Relaxed surfaces of HfCo2B2 (I4/mmm)

Miller indices refer to the conventional cell with roughly a = 3.5 Å, c = 8.5 Å. A slab's termination, or an adsorbate's site, needn't be the most stable one. Unless it was free, the lattice is the bulk crystal's, which may come from another functional.

A (001) slab with B2Co2 beyond the crystal's formula (6 B, 6 Co and 2 Hf atoms), relaxed in r2SCAN:
14
Lattice="3.4375 0 0 0 3.4375 0 0 0 25.7259" pbc="T T F"
B 0 0 7.857
Co 1.719 0 8.629
Co 0 1.719 8.629
B 1.719 1.719 9.703
Hf 0 0 10.772
B 1.719 1.719 11.714
Co 1.719 0 12.863
Co 0 1.719 12.863
B 0 0 14.012
Hf 1.719 1.719 14.954
B 0 0 16.023
Co 1.719 0 17.097
Co 0 1.719 17.097
B 1.719 1.719 17.869

A (001) slab with Hf beyond the crystal's formula (6 B, 6 Co and 4 Hf atoms), relaxed in r2SCAN:
16
Lattice="3.4375 0 0 0 3.4375 0 0 0 27.6963" pbc="T T F"
Hf 0 0 7.665
B 1.719 1.719 8.447
Co 1.719 0 9.593
Co 0 1.719 9.593
B 0 0 10.79
Hf 1.719 1.719 11.701
B 0 0 12.712
Co 1.719 0 13.848
Co 0 1.719 13.848
B 1.719 1.719 14.985
Hf 0 0 15.995
B 1.719 1.719 16.906
Co 1.719 0 18.103
Co 0 1.719 18.103
B 0 0 19.25
Hf 1.719 1.719 20.031

A (001) slab (12 B, 12 Co and 6 Hf atoms), relaxed in r2SCAN:
30
Lattice="3.4375 0 0 0 6.875 0 0 0 27.6963" pbc="T T F"
Hf 0 6.869 7.787
B 1.719 1.662 8.633
B 1.719 5.211 8.634
Co 0 1.731 9.614
Co 1.719 3.436 9.551
Co 0 5.141 9.616
Co 1.719 6.873 9.712
B 0 3.438 10.717
B 0 -0.001 10.794
Hf 1.719 1.723 11.738
Hf 1.719 5.15 11.744
B 0 3.441 12.7
B 0 6.871 12.715
Co 0 1.718 13.836
Co 1.719 3.436 13.835
Co 1.719 0.001 13.861
Co 0 5.157 13.862
B 1.719 1.722 14.981
B 1.719 5.153 14.996
Hf 0 3.444 15.952
Hf 0 6.87 15.958
B 1.719 1.719 16.902
B 1.719 5.156 16.979
Co 0 1.721 17.985
Co 1.719 3.452 18.08
Co 0 5.158 18.145
Co 1.719 6.862 18.082
B 0 0.057 19.063
B 0 3.383 19.062
Hf 1.719 1.725 19.91
